Relaxed surfaces of NbN (P-6m2)

Miller indices refer to the conventional cell with roughly a = 3.0 Å, c = 2.9 Å. A slab's termination, or an adsorbate's site, needn't be the most stable one. Unless it was free, the lattice is the bulk crystal's, which may come from another functional.

A (10-10) slab (4 N and 4 Nb atoms), relaxed in r2SCAN with the first 4 atoms held:
8
Lattice="2.8765 0 0 0 2.9529 0 0 0 23.3042" pbc="T T F"
Nb 0 0 6.158
N 1.438 1.476 6.991
Nb 0 1.476 8.697
N 1.438 0 9.55
Nb 0 0 11.272
N 1.438 1.476 12.116
Nb 0 1.476 13.884
N 1.438 0 14.475

A (10-10) slab with O added as an adsorbate (20 N, 20 Nb and 1 O atoms), relaxed in r2SCAN with the first 20 atoms held:
41
Lattice="-5.753 2.9529 0 -2.8765 -5.9058 0 0 0 23.3042" pbc="T T F"
N -7.191 -2.953 6.342
N -4.315 -2.953 6.342
N -1.438 -2.953 6.342
N -4.315 0 6.342
N -1.438 0 6.342
Nb -2.877 -4.429 6.934
Nb -5.753 -1.476 6.934
Nb -2.877 -1.476 6.934
Nb -5.753 1.476 6.934
Nb -2.877 1.476 6.934
N -4.315 -4.429 8.697
N -7.191 -1.476 8.697
N -4.315 -1.476 8.697
N -1.438 -1.476 8.697
N -4.315 1.476 8.697
Nb -5.753 -2.953 9.55
Nb -2.877 -2.953 9.55
Nb -5.753 0 9.55
Nb -2.877 0 9.55
Nb 0 0 9.55
N -7.197 -2.96 11.26
N -4.309 -2.946 11.26
N -1.437 -2.937 11.278
N -4.315 0 11.271
N -1.44 -0.016 11.278
Nb -2.877 -4.429 12.093
Nb -5.761 -1.468 12.11
Nb -2.869 1.468 12.11
Nb -2.876 -1.469 12.151
Nb -5.754 1.469 12.151
N -4.292 -4.439 13.791
N -7.215 -1.466 13.791
N -4.327 -1.514 13.816
N -4.304 1.514 13.816
N -1.439 -1.476 13.981
Nb -2.871 -5.82 14.639
Nb -5.754 -2.953 14.561
Nb -2.883 -3.038 14.639
Nb -5.726 -0.08 14.758
Nb -2.905 0.081 14.758
O -4.316 -0.001 16.127

A (10-10) slab with O added as an adsorbate (20 N, 20 Nb and 1 O atoms), relaxed in r2SCAN with the first 20 atoms held:
41
Lattice="-5.753 2.9529 0 -2.8765 -5.9058 0 0 0 23.3042" pbc="T T F"
N -7.191 -2.953 6.342
N -4.315 -2.953 6.342
N -1.438 -2.953 6.342
N -4.315 0 6.342
N -1.438 0 6.342
Nb -2.877 -4.429 6.934
Nb -5.753 -1.476 6.934
Nb -2.877 -1.476 6.934
Nb -5.753 1.476 6.934
Nb -2.877 1.476 6.934
N -4.315 -4.429 8.697
N -7.191 -1.476 8.697
N -4.315 -1.476 8.697
N -1.438 -1.476 8.697
N -4.315 1.476 8.697
Nb -5.753 -2.953 9.55
Nb -2.877 -2.953 9.55
Nb -5.753 0 9.55
Nb -2.877 0 9.55
Nb 0 0 9.55
N -4.32 -2.961 11.285
N -7.186 -2.945 11.285
N -7.193 -0.007 11.259
N -4.315 0 11.277
N -1.437 0.007 11.259
Nb -5.749 -4.431 12.148
Nb -5.757 -1.475 12.148
Nb -2.892 -1.479 12.084
Nb -5.738 1.479 12.084
Nb -2.877 -4.429 12.16
N -1.438 -1.476 13.613
N -4.307 -4.441 13.894
N -7.199 -1.465 13.894
N -4.299 -1.466 13.873
N -4.33 1.466 13.873
Nb -5.753 -2.953 14.639
Nb -2.813 -2.86 14.706
Nb -2.823 -0.09 14.712
Nb -0.064 -0.093 14.706
Nb -5.807 0.09 14.712
O -1.438 -1.476 15.89
